Relaxed crystal structures

CsLiWO4 (I-4), relaxed in PBE:
{"group": "I-4", "cell": {"a": 5.991, "c": 8.396}, "sites": [["W", "2a", 0, 0, 0], ["Li", "2c", 0, 0.5, 0.25], ["Cs", "2b", 0, 0, 0.5], ["O", "8g", 0.0614, 0.2365, 0.1229]]}

LiReO4 (P63mc), relaxed in PBE:
{"group": "P6_3mc", "cell": {"a": 6.031, "c": 9.835}, "sites": [["Re", "2b", "1/3", "2/3", 0], ["Li", "2b", "1/3", "2/3", 0.3753], ["O", "2b", "1/3", "2/3", 0.1767], ["O", "6c", 0.4902, 0.5098, 0.9412]]}
